Relaxed structures: I41md NbP(001) on P42/mnm MgH2(100)

6 cells of NbP(001) on 5 of MgH2(100), with [2-10] along [012]; the film is strained by +0.2% and −0.1% in the plane and +0.1% along its normal. The learned potential PET-MAD placed the film on the substrate, for up to three pairs of terminations. DFT then relaxed up to 6 Å on each side of the interface, with the rest of the substrate held and the rest of the film rigid, and the same atoms of each slab alone.

The interface (90 H, 45 Mg, 30 Nb and 30 P atoms), relaxed in r2SCAN+rVV10:
195
Lattice="-5.9754 4.4675 0 -2.9877 -8.9351 0 0 0 48" pbc="T T F"
H -7.473 -3.81 7.232
H -4.485 -3.81 7.232
H -1.498 -3.81 7.232
H -4.485 0.658 7.232
H -1.498 0.658 7.232
Mg -2.99 -8.831 8.198
Mg -5.978 -4.363 8.198
Mg -2.99 -4.363 8.198
Mg -5.978 0.104 8.198
Mg -2.99 0.104 8.198
H -7.471 -5.448 9.032
H -4.484 -5.448 9.032
H -7.471 -0.98 9.032
H -4.484 -0.98 9.032
H -1.496 -0.98 9.032
H -2.987 -7.644 9.66
H -5.975 -3.177 9.66
H -2.987 -3.177 9.66
H -5.975 1.291 9.66
H -2.987 1.291 9.66
Mg -4.48 -6.701 10.471
Mg -7.467 -2.233 10.471
Mg -4.48 -2.233 10.471
Mg -1.492 -2.233 10.471
Mg -4.48 2.234 10.471
H -5.974 -5.828 11.341
H -2.986 -5.828 11.341
H -5.974 -1.36 11.341
H -2.986 -1.36 11.341
H -5.974 3.107 11.341
H -7.468 -3.59 11.841
H -4.481 -3.59 11.841
H -1.493 -3.59 11.841
H -4.481 0.877 11.841
H -1.493 0.877 11.841
Mg -5.975 -4.467 12.692
Mg -2.988 -4.467 12.692
Mg -5.975 0 12.692
Mg -2.988 0 12.692
Mg 0 0 12.692
H -7.469 -5.34 13.564
H -4.482 -5.34 13.564
H -7.469 -0.872 13.564
H -4.482 -0.872 13.564
H -1.494 -0.872 13.564
H -2.988 -7.573 14.053
H -5.975 -3.106 14.053
H -2.988 -3.106 14.053
H -5.975 1.362 14.053
H -2.988 1.362 14.053
Mg -4.482 -6.701 14.925
Mg -7.469 -2.234 14.925
Mg -4.482 -2.234 14.925
Mg -1.494 -2.234 14.925
Mg -4.481 2.234 14.925
H -5.975 -5.829 15.797
H -2.988 -5.829 15.797
H -5.975 -1.362 15.797
H -2.988 -1.362 15.797
H -5.975 3.106 15.797
H -7.469 -3.595 16.287
H -4.481 -3.595 16.287
H -1.494 -3.595 16.287
H -4.482 0.872 16.287
H -1.494 0.872 16.287
Mg -5.975 -4.467 17.159
Mg -2.988 -4.467 17.159
Mg -5.975 0 17.159
Mg -2.988 0 17.159
Mg 0 0 17.159
H -7.469 -5.34 18.031
H -4.482 -5.34 18.031
H -7.469 -0.872 18.031
H -4.482 -0.872 18.031
H -1.494 -0.872 18.031
H -2.988 -7.573 18.521
H -5.975 -3.106 18.521
H -2.988 -3.106 18.521
H -5.975 1.362 18.521
H -2.988 1.362 18.521
Mg -4.482 -6.701 19.393
Mg -7.469 -2.234 19.393
Mg -4.482 -2.234 19.393
Mg -1.494 -2.234 19.393
Mg -4.481 2.234 19.393
H -5.975 -5.829 20.265
H -2.988 -5.829 20.265
H -5.975 -1.362 20.265
H -2.988 -1.362 20.265
H -5.975 3.106 20.265
H -7.469 -3.595 20.755
H -4.481 -3.595 20.755
H -1.494 -3.595 20.755
H -4.482 0.872 20.755
H -1.494 0.872 20.755
Mg -5.972 -4.463 21.618
Mg -2.975 -4.492 21.622
Mg -5.974 -0.01 21.631
Mg -2.984 -0.007 21.626
Mg -5.973 4.459 21.622
H -4.493 -5.336 22.516
H -7.443 -0.895 22.524
H -4.468 -0.875 22.533
H -1.489 -0.87 22.532
H -7.458 -5.314 22.551
H -2.963 -7.556 22.928
H -2.955 -3.168 22.948
H -5.97 -3.094 22.941
H -5.968 1.389 22.946
H -2.979 1.382 22.924
Mg -4.441 -6.726 23.821
Mg -4.437 -2.302 23.83
Mg -4.476 2.196 23.833
Mg -7.467 -2.305 23.873
Mg -1.482 -2.251 23.886
H -2.964 -5.83 24.761
H -2.972 -1.716 24.898
H -5.935 -1.582 24.858
H -5.945 2.985 24.86
H -5.961 -6.177 24.963
H -1.297 -3.797 25.127
H -4.622 -3.748 25.148
H -1.396 0.765 25.12
H -4.436 0.734 25.155
H -7.496 -3.673 25.298
Mg -2.946 -4.237 25.927
Mg -5.798 -0.155 26.122
Mg -2.905 1.209 26.212
Mg -6.032 4.239 26.299
Mg -5.978 -3.571 26.552
H -5.2 -5.311 27.438
H -3.725 -0.704 27.424
H -5.056 2.159 27.409
H -2.913 -5.937 27.492
H -1.372 -1.5 27.462
Nb -6.617 1.464 28.629
Nb -6.651 -6.018 28.663
Nb -3.712 -4.649 28.692
Nb -8.153 -3 28.68
Nb -5.115 -1.535 28.694
Nb -2.2 -0.167 28.662
P -5.924 -3.755 29.537
P -2.927 -2.424 29.536
P -7.349 -0.769 29.521
P -4.455 -6.888 29.557
P -4.413 0.694 29.569
P -5.881 3.705 29.563
Nb -2.905 -6.049 31.447
Nb -7.392 -4.555 31.469
Nb -4.407 -3.068 31.475
Nb -1.418 -1.581 31.451
Nb -5.903 -0.088 31.468
Nb -2.915 1.399 31.482
P -3.655 -8.282 32.42
P -5.141 -5.304 32.413
P -2.166 -3.815 32.416
P -6.653 -2.321 32.416
P -3.657 -0.843 32.415
P -5.163 2.148 32.419
Nb -4.405 -6.791 34.315
Nb -5.899 -3.813 34.315
Nb -2.911 -2.324 34.315
Nb -7.393 -0.835 34.315
Nb -4.405 0.654 34.315
Nb -5.899 3.633 34.315
P -6.644 -6.048 35.258
P -3.656 -4.558 35.258
P -8.138 -3.069 35.258
P -5.15 -1.58 35.258
P -2.163 -0.091 35.258
P -6.644 1.398 35.258
Nb -3.653 -8.284 37.148
Nb -5.147 -5.305 37.148
Nb -2.159 -3.816 37.148
Nb -6.641 -2.327 37.148
Nb -3.653 -0.838 37.148
Nb -5.147 2.141 37.148
P -2.906 -6.051 38.114
P -7.388 -4.561 38.114
P -4.4 -3.072 38.114
P -1.412 -1.583 38.114
P -5.894 -0.094 38.114
P -2.906 1.395 38.114
Nb -6.64 -6.052 40.052
Nb -3.652 -4.563 40.052
Nb -8.134 -3.074 40.052
Nb -5.146 -1.584 40.052
Nb -2.158 -0.095 40.052
Nb -6.64 1.394 40.052
P -4.401 -6.797 40.934
P -5.894 -3.819 40.934
P -2.907 -2.33 40.934
P -7.388 -0.841 40.934
P -4.401 0.649 40.934
P -5.895 3.627 40.934

The strained slab of I41md NbP(001) alone (30 Nb and 30 P atoms), relaxed in r2SCAN+rVV10:
60
Lattice="-5.9754 4.4675 0 -2.9877 -8.9351 0 0 0 25.6" pbc="T T F"
Nb -5.543 -6.082 6.644
Nb -2.555 -4.593 6.644
Nb -7.033 -3.108 6.646
Nb -4.046 -1.619 6.646
Nb -1.058 -0.13 6.646
Nb -5.542 1.364 6.644
P -3.3 -6.829 7.474
P -7.782 -5.34 7.479
P -4.794 -3.851 7.479
P -1.806 -2.362 7.479
P -6.288 -0.872 7.474
P -3.3 0.617 7.474
Nb -4.794 -7.573 9.387
Nb -6.288 -4.595 9.39
Nb -3.3 -3.106 9.39
Nb -7.782 -1.617 9.387
Nb -4.794 -0.127 9.387
Nb -6.288 2.851 9.39
P -4.047 -5.34 10.339
P -8.529 -3.85 10.339
P -5.541 -2.361 10.339
P -2.553 -0.872 10.339
P -7.034 0.617 10.339
P -4.047 2.106 10.339
Nb -3.3 -6.829 12.234
Nb -7.781 -5.339 12.234
Nb -4.794 -3.85 12.234
Nb -1.806 -2.361 12.234
Nb -6.288 -0.872 12.234
Nb -3.3 0.617 12.234
P -5.539 -6.085 13.177
P -2.551 -4.596 13.177
P -7.033 -3.106 13.177
P -4.045 -1.617 13.177
P -1.058 -0.128 13.177
P -5.539 1.361 13.177
Nb -4.042 -5.342 15.067
Nb -8.524 -3.853 15.067
Nb -5.536 -2.364 15.067
Nb -2.548 -0.875 15.067
Nb -7.03 0.614 15.067
Nb -4.042 2.104 15.067
P -4.789 -7.577 16.033
P -6.283 -4.599 16.033
P -3.295 -3.109 16.033
P -7.777 -1.62 16.033
P -4.789 -0.131 16.033
P -6.283 2.847 16.033
Nb -5.535 -6.089 17.971
Nb -2.547 -4.6 17.971
Nb -7.029 -3.111 17.971
Nb -4.041 -1.622 17.971
Nb -1.053 -0.132 17.971
Nb -5.535 1.357 17.971
P -3.296 -6.835 18.853
P -7.777 -5.345 18.853
P -4.79 -3.856 18.853
P -1.802 -2.367 18.853
P -6.283 -0.878 18.853
P -3.296 0.611 18.853
